Relaxed point defects in Zn3InAlO6 (R3m)

Each is one defect in a periodic cell, named by the atoms that it adds and removes. Nearby atoms may have rearranged, and its site needn't be the most stable one. Unless it was free, the lattice is the bulk crystal's, which may come from another functional.

In in place of one Zn atom (Al9In10O54Zn26, charge +1), loosely relaxed in r2SCAN:
99
Lattice="-4.8729 -8.4402 0 4.8729 -8.4402 0 1.6243 -4.689 13.7613" pbc="T T T"
In 0.002 -16.88 0.031
Zn 0.002 -11.252 -0.001
Zn 0.001 -5.624 0.012
O -0.001 -14.914 0.65
O 3.172 -9.421 0.649
O -1.634 -6.568 0.648
O 1.635 -6.568 0.648
O 0.001 -3.737 0.648
O -1.615 -12.186 0.66
O 1.617 -12.186 0.659
O -3.169 -9.423 0.65
O 0.001 -9.386 0.659
O -0.001 -16.882 2.425
O -1.626 -14.066 2.531
O 1.624 -14.066 2.53
Al -1.621 -12.191 2.537
Al 1.622 -12.191 2.535
O -3.247 -11.257 2.532
O -0.001 -11.256 2.53
O 3.246 -11.257 2.53
Al 0.001 -9.383 2.536
O -1.622 -8.443 2.53
O 1.621 -8.442 2.53
Al -1.624 -6.566 2.53
Al 1.625 -6.566 2.532
O 0 -5.628 2.512
Al 0 -3.753 2.532
Al 0 -14.971 2.554
Al -3.217 -9.398 2.554
Al 3.217 -9.397 2.553
O 0.003 -15.03 4.399
O -1.619 -12.196 4.408
O 1.628 -12.195 4.405
O -3.264 -9.372 4.4
O 0.005 -9.385 4.405
O 3.266 -9.374 4.398
O -1.618 -6.569 4.399
O 1.626 -6.57 4.402
O 0.003 -3.758 4.402
Zn -1.622 -14.075 5.047
Zn 1.634 -14.074 5.041
Zn -3.245 -11.264 5.045
Zn 3.255 -11.264 5.049
Zn -1.615 -8.446 5.043
Zn 0.006 -5.635 5.049
Zn 0 -16.888 5.079
Zn 0.008 -11.261 5.054
Zn 1.628 -8.446 5.051
O -0.005 -16.881 7.027
O -1.622 -14.067 7.011
O 1.621 -14.061 7.003
O -3.25 -11.249 7.01
O 0.002 -11.25 7.017
O 3.244 -11.247 7.012
O -1.623 -8.44 7.004
O 1.625 -8.441 7.013
O -0.003 -5.625 7.015
Zn 1.627 -17.814 7.627
Zn 0.004 -15.001 7.627
Zn 3.239 -15.005 7.621
Zn -1.623 -12.187 7.621
Zn 1.623 -12.19 7.639
Zn 4.867 -12.186 7.622
Zn -0.002 -9.375 7.639
Zn 3.242 -9.378 7.649
Zn 1.623 -6.564 7.623
O 1.621 -17.797 9.585
O 0.013 -15.012 9.586
O 3.227 -15.012 9.582
O -1.628 -12.19 9.586
O 1.621 -12.191 9.602
O 4.867 -12.187 9.587
O -0.005 -9.375 9.602
O 3.244 -9.376 9.608
O 1.621 -6.565 9.587
In 1.622 -19.667 10.636
In -1.605 -14.077 10.636
In 4.849 -14.077 10.633
In 0 -16.877 10.694
In 3.245 -16.876 10.693
In 1.622 -14.067 10.694
In 0.001 -11.25 10.693
In 3.243 -11.251 10.698
In 1.621 -8.441 10.698
O 1.624 -4.687 11.748
O 1.624 -15.941 11.81
O -0.014 -13.131 11.796
O 3.262 -13.133 11.796
O -1.634 -10.323 11.795
O 1.623 -10.314 11.82
O 4.884 -10.323 11.796
O 0.002 -7.485 11.796
O 3.246 -7.486 11.796
Zn 0.062 -13.113 13.737
Zn 3.189 -13.113 13.737
Zn -1.583 -10.269 13.736
Zn 4.833 -10.268 13.736
Zn -0.018 -7.559 13.736
Zn 3.271 -7.56 13.736

In in place of one Zn atom (Al9In10O54Zn26, charge -1), loosely relaxed in r2SCAN:
99
Lattice="-4.8729 -8.4402 0 4.8729 -8.4402 0 1.6243 -4.689 13.7613" pbc="T T T"
Zn 1.625 -14.06 0.013
Zn -1.62 -8.444 0.011
Zn 4.869 -8.446 0.013
Zn 0.003 -5.624 0.005
Zn 3.245 -5.621 0.004
Zn 1.626 -2.823 0.003
O -0.006 -15.002 0.647
O 1.62 -12.181 0.65
O -3.248 -9.388 0.647
O 0.006 -9.386 0.647
O 3.242 -9.382 0.646
O -1.623 -6.564 0.645
O 1.627 -6.567 0.647
O -0.001 -3.748 0.65
O -1.62 -12.188 0.66
O -0.003 -16.885 2.499
Al 0.006 -15.01 2.505
O -1.625 -14.069 2.526
O 1.628 -14.07 2.498
Al -1.621 -12.193 2.518
Al 1.632 -12.194 2.506
O -3.248 -11.257 2.528
O 0.001 -11.255 2.532
O 3.249 -11.253 2.509
Al -3.248 -9.374 2.504
Al 0.004 -9.373 2.503
Al 3.247 -9.382 2.508
O -1.623 -8.439 2.497
O 1.628 -8.444 2.506
Al -1.622 -6.566 2.51
Al 1.619 -6.572 2.505
O -0.002 -5.63 2.502
Al -0.007 -3.757 2.508
O 0.02 -15.017 4.364
O -1.62 -12.192 4.394
O 1.642 -12.206 4.367
O -3.244 -9.359 4.364
O 0.001 -9.357 4.363
O 3.254 -9.382 4.376
O -1.622 -6.568 4.376
O 1.611 -6.576 4.365
O -0.01 -3.766 4.368
Zn 0.004 -16.886 5.039
Zn -1.62 -14.1 4.976
Zn 1.631 -14.073 5.04
Zn 3.254 -11.26 5.037
Zn -3.269 -11.239 4.977
Zn 0.033 -11.236 4.977
Zn -1.618 -8.442 5.039
Zn 1.632 -8.446 5.037
Zn 0.004 -5.635 5.04
O -1.618 -14.174 6.942
O -3.343 -11.187 6.943
O 0.099 -11.19 6.943
O 0.002 -16.875 6.992
O 1.63 -14.062 6.999
O 3.255 -11.244 6.99
O -1.62 -8.433 6.997
O 1.637 -8.436 6.99
O 0.004 -5.622 6.998
Zn 3.254 -14.999 7.641
In -1.624 -12.187 7.616
Zn 3.254 -9.374 7.637
Zn 1.618 -17.773 7.662
Zn 0.029 -15.025 7.66
Zn 1.665 -12.19 7.657
Zn 4.841 -12.194 7.661
Zn 0.018 -9.331 7.656
Zn 1.602 -6.587 7.658
O 1.618 -17.823 9.616
O -0.016 -14.996 9.613
O 3.241 -15.001 9.599
O 1.61 -12.184 9.613
O 4.873 -12.185 9.616
O -0.007 -9.384 9.61
O 3.243 -9.373 9.597
O 1.626 -6.556 9.612
O -1.633 -12.189 9.682
In -0.007 -16.876 10.694
In 3.246 -16.876 10.701
In 1.618 -14.066 10.699
In 4.87 -14.068 10.702
In 3.244 -11.245 10.697
In 1.618 -8.436 10.695
In 1.606 -19.685 10.756
In -1.633 -14.077 10.753
In 0.004 -11.243 10.751
O 1.618 -15.942 11.81
O 0.008 -13.135 11.834
O 3.243 -13.125 11.81
O -1.63 -10.297 11.836
O 1.631 -10.305 11.825
O 4.856 -10.301 11.826
O -0.004 -7.502 11.813
O 3.246 -7.515 11.825
O 1.607 -4.693 11.838
Zn 1.624 -15.943 13.746
Zn 3.25 -13.132 13.749
Zn -0.001 -7.501 13.75
